Relaxed point defects in BeSnAsP (Cc)

Each is one defect in a periodic cell, named by the atoms that it adds and removes. Nearby atoms may have rearranged, and its site needn't be the most stable one. Unless it was free, the lattice is the bulk crystal's, which may come from another functional.

Sb in place of one Sn atom (As24Be24P24SbSn23, charge +1), relaxed in r2SCAN:
96
Lattice="-11.7282 0 -5.5279 -0.0559 7.7935 -11.064 -0.0559 -7.7935 -11.064" pbc="T T T"
Sn -9.768 -1.016 -24.902
P -7.674 -0.779 -23.507
Be -11.804 -3.001 -22.115
Be -7.911 0.898 -22.126
Sn -11.719 0.974 -22.111
Sn -3.94 1.009 -22.148
As -10.006 -2.709 -20.745
P -9.606 0.771 -20.742
P -1.818 0.763 -20.742
As -6.118 1.182 -20.742
Sn -9.74 -4.905 -19.37
Sn -5.849 -1.017 -19.365
Be -9.843 -0.909 -19.353
Sn -9.74 2.886 -19.362
Be -5.95 2.996 -19.379
Be -2.044 -0.918 -19.33
P -7.646 -4.669 -17.975
As -8.044 -1.189 -17.982
As -0.235 -1.201 -17.984
P -11.547 -0.768 -17.972
P -3.749 -0.785 -17.972
As -4.152 2.72 -17.967
P -7.632 3.119 -17.972
Be -11.762 -6.876 -16.588
Be -7.875 -2.992 -16.591
Sn -11.651 -2.895 -16.619
Sn -3.882 -2.901 -16.597
Be -11.773 0.906 -16.584
Be -3.961 0.882 -16.584
Sn -7.782 1 -16.599
Be -7.874 4.799 -16.592
Sn -11.675 4.9 -16.597
Sn -3.875 4.938 -16.58
As -9.973 -6.61 -15.214
P -9.574 -3.119 -15.207
P -1.779 -3.127 -15.212
As -6.081 -2.701 -15.214
P -5.672 0.781 -15.217
As -9.976 1.194 -15.214
As -2.181 1.189 -15.204
P -9.574 4.664 -15.213
P -1.777 4.67 -15.205
As -6.08 5.081 -15.211
Sn -5.835 -4.903 -13.844
Be -9.812 -4.806 -13.842
Be -2.019 -4.801 -13.825
Sn -9.713 -0.996 -13.837
Sn -1.916 -1.013 -13.836
Be -5.907 -0.902 -13.823
Sn -5.815 2.889 -13.826
Be -9.811 2.993 -13.82
Be -2.009 2.994 -13.816
Be -5.915 6.891 -13.821
As -0.216 -5.089 -12.457
P -3.73 -4.671 -12.452
As -8.03 -5.085 -12.442
P -11.517 -4.681 -12.44
As -4.106 -1.191 -12.439
P -7.614 -0.765 -12.447
As -8.014 2.706 -12.45
As -0.207 2.708 -12.448
P -11.514 3.122 -12.442
P -3.713 3.123 -12.441
As -4.112 6.597 -12.448
Be -3.973 -3.008 -11.063
Sn -7.761 -2.881 -11.075
Be -7.85 0.906 -11.057
Sn -11.654 1.012 -11.061
Sn -3.858 1.01 -11.066
Be -3.95 4.798 -11.055
Sn -7.753 4.896 -11.07
P -5.662 -3.118 -9.682
As -9.958 -2.717 -9.685
As -2.146 -2.688 -9.697
P -9.552 0.77 -9.679
P -1.752 0.773 -9.685
As -6.053 1.195 -9.683
P -5.652 4.666 -9.681
As -2.147 5.089 -9.688
Sb -1.895 -4.901 -8.308
Sn -5.798 -0.998 -8.307
Be -9.793 -0.902 -8.29
Be -1.981 -0.884 -8.267
Sn -1.889 2.892 -8.296
Be -5.888 2.995 -8.29
As -7.991 -1.196 -6.92
As -0.18 -1.18 -6.916
P -11.496 -0.771 -6.902
P -3.697 -0.762 -6.915
As -4.089 2.707 -6.92
Be -0.037 -2.977 -5.529
Be -3.925 0.911 -5.523
Sn -7.723 1.002 -5.546
As -2.125 1.192 -4.152
P -5.628 0.77 -4.148
Sn -1.862 -0.999 -2.771

Sb in place of one Sn atom (As24Be24P24SbSn23, charge -1), relaxed in r2SCAN:
96
Lattice="-11.7282 0 -5.5279 -0.0559 7.7935 -11.064 -0.0559 -7.7935 -11.064" pbc="T T T"
Sn -9.786 -0.991 -24.913
P -7.686 -0.765 -23.519
Sn -3.915 1.002 -22.163
Be -11.808 -2.966 -22.135
Be -7.932 0.896 -22.118
Sn -11.661 1.072 -22.143
As -10.005 -2.699 -20.751
P -1.834 0.706 -20.84
As -6.124 1.197 -20.778
P -9.613 0.756 -20.713
Sn -9.732 -4.893 -19.369
Sn -5.849 -0.987 -19.382
Be -2.05 -0.896 -19.377
Be -6.029 3.008 -19.382
Be -9.851 -0.909 -19.334
Sn -9.79 2.88 -19.344
P -7.634 -4.669 -17.976
As -8.037 -1.187 -17.982
As -0.252 -1.145 -17.989
P -11.562 -0.786 -17.965
P -3.749 -0.748 -17.989
As -4.355 2.691 -17.969
P -7.679 3.127 -17.979
Be -7.857 -2.985 -16.596
Sn -11.701 -2.911 -16.579
Sn -3.881 -2.875 -16.617
Be -4.026 0.922 -16.594
Sn -7.783 1.01 -16.599
Be -7.884 4.798 -16.588
Sn -11.692 4.893 -16.603
Sn -3.913 4.869 -16.62
As -2.181 1.212 -15.261
As -9.988 -6.586 -15.232
P -9.565 -3.114 -15.238
P -1.777 -3.111 -15.229
As -6.061 -2.718 -15.212
P -5.695 0.752 -15.187
As -9.987 1.189 -15.215
P -9.589 4.673 -15.215
P -1.784 4.666 -15.239
As -6.092 5.084 -15.212
Sn -1.92 -0.985 -13.863
Sn -5.771 -4.902 -13.81
Be -9.742 -4.784 -13.839
Be -1.99 -4.793 -13.837
Sn -9.722 -1.012 -13.84
Be -5.918 -0.918 -13.806
Sn -5.831 2.888 -13.838
Be -9.821 2.996 -13.822
Be -2.038 2.998 -13.838
Be -5.924 6.886 -13.832
As -8.001 -5.099 -12.464
As -0.203 -5.09 -12.464
As -4.134 6.591 -12.47
P -3.661 -4.665 -12.446
As -4.102 -1.205 -12.444
P -7.624 -0.781 -12.442
As -8.024 2.705 -12.446
As -0.268 2.695 -12.446
P -11.522 3.133 -12.442
P -3.731 3.119 -12.446
P -11.223 -4.576 -12.328
Be -0.065 -6.906 -11.083
Sn -7.787 -2.903 -11.07
Be -7.85 0.899 -11.055
Be -0.067 0.894 -11.052
Sn -11.646 1.004 -11.071
Sn -3.852 0.996 -11.069
Be -3.961 4.801 -11.063
Sn -7.758 4.911 -11.081
Be -11.687 -2.968 -11.003
Be -3.93 -3.014 -11.038
P -5.67 -3.126 -9.702
P -1.758 0.739 -9.666
P -9.543 0.778 -9.671
As -6.048 1.187 -9.683
P -5.661 4.676 -9.684
As -2.158 5.079 -9.684
As -2.157 -2.787 -9.631
As -9.936 -2.68 -9.613
Sn -5.791 -1.017 -8.311
Be -9.759 -0.884 -8.259
Be -1.99 -0.938 -8.279
Sn -1.892 2.876 -8.307
Be -5.882 2.995 -8.293
Sb -1.857 -5.021 -8.149
As -7.975 -1.181 -6.903
As -0.184 -1.201 -6.91
P -11.483 -0.787 -6.918
P -3.695 -0.788 -6.912
As -4.085 2.707 -6.917
Be -3.921 0.896 -5.528
Sn -7.712 1.012 -5.524
As -2.117 1.188 -4.157
P -5.611 0.778 -4.144
Sn -1.867 -1.017 -2.78

Sb in place of one Sn atom (As24Be24P24SbSn23, atomic moments summing to 0.5 μB), relaxed in r2SCAN:
96
Lattice="-11.7282 0 -5.5279 -0.0559 7.7935 -11.064 -0.0559 -7.7935 -11.064" pbc="T T T"
Sn -9.778 -1.003 -24.905
P -7.681 -0.773 -23.509
Sn -3.928 1 -22.156
Be -11.808 -2.985 -22.122
Be -7.918 0.899 -22.121
Sn -11.695 1.017 -22.131
P -1.825 0.73 -20.794
As -6.118 1.188 -20.756
As -10.009 -2.703 -20.745
P -9.61 0.767 -20.73
Sn -9.74 -4.9 -19.368
Sn -5.849 -1.004 -19.369
Be -2.046 -0.904 -19.354
Sn -9.765 2.886 -19.353
Be -5.987 3 -19.378
Be -9.844 -0.906 -19.346
P -7.642 -4.671 -17.974
As -8.042 -1.19 -17.979
As -0.244 -1.177 -17.985
P -11.552 -0.774 -17.972
P -3.748 -0.767 -17.979
As -4.256 2.703 -17.963
P -7.657 3.125 -17.976
Be -11.777 -6.892 -16.598
Be -7.869 -2.991 -16.592
Sn -11.678 -2.897 -16.601
Sn -3.882 -2.887 -16.606
Be -3.993 0.901 -16.587
Sn -7.786 1.006 -16.602
Be -7.882 4.801 -16.59
Sn -11.685 4.898 -16.602
Sn -3.894 4.901 -16.604
As -9.983 -6.599 -15.218
P -9.572 -3.118 -15.219
P -1.78 -3.121 -15.216
As -6.074 -2.711 -15.211
P -5.687 0.766 -15.203
As -9.984 1.191 -15.214
As -2.181 1.197 -15.229
P -9.584 4.669 -15.213
P -1.783 4.668 -15.221
As -6.088 5.085 -15.212
Sn -5.803 -4.904 -13.828
Be -9.774 -4.797 -13.836
Be -2.006 -4.799 -13.828
Sn -9.721 -1.004 -13.836
Sn -1.92 -1.001 -13.843
Be -5.917 -0.909 -13.817
Sn -5.825 2.889 -13.833
Be -9.819 2.994 -13.821
Be -2.025 2.995 -13.828
Be -5.924 6.889 -13.825
As -8.006 -5.091 -12.451
As -0.211 -5.088 -12.455
As -4.125 6.593 -12.461
P -3.701 -4.67 -12.447
P -11.371 -4.633 -12.378
As -4.111 -1.193 -12.447
P -7.622 -0.774 -12.445
As -8.021 2.706 -12.447
As -0.237 2.702 -12.448
P -11.52 3.126 -12.44
P -3.724 3.122 -12.444
Be -3.956 -3.003 -11.059
Sn -7.769 -2.891 -11.074
Be -7.852 0.903 -11.057
Be -0.057 0.901 -11.056
Sn -11.651 1.007 -11.065
Sn -3.855 1.003 -11.068
Be -3.954 4.8 -11.059
Sn -7.756 4.902 -11.07
Be -11.729 -2.971 -11.03
P -5.665 -3.123 -9.691
As -9.946 -2.699 -9.655
As -2.161 -2.712 -9.683
P -9.548 0.772 -9.674
P -1.755 0.759 -9.673
As -6.053 1.19 -9.682
P -5.654 4.671 -9.68
As -2.155 5.085 -9.682
Sn -5.795 -1.008 -8.307
Be -9.777 -0.896 -8.277
Be -1.988 -0.911 -8.277
Sn -1.891 2.886 -8.301
Be -5.886 2.994 -8.291
Sb -1.878 -4.939 -8.238
As -7.984 -1.186 -6.911
As -0.185 -1.189 -6.913
P -11.489 -0.778 -6.912
P -3.696 -0.775 -6.912
As -4.088 2.708 -6.916
Be -3.923 0.903 -5.525
Sn -7.722 1.006 -5.532
As -2.123 1.189 -4.151
P -5.621 0.773 -4.145
Sn -1.865 -1.009 -2.773
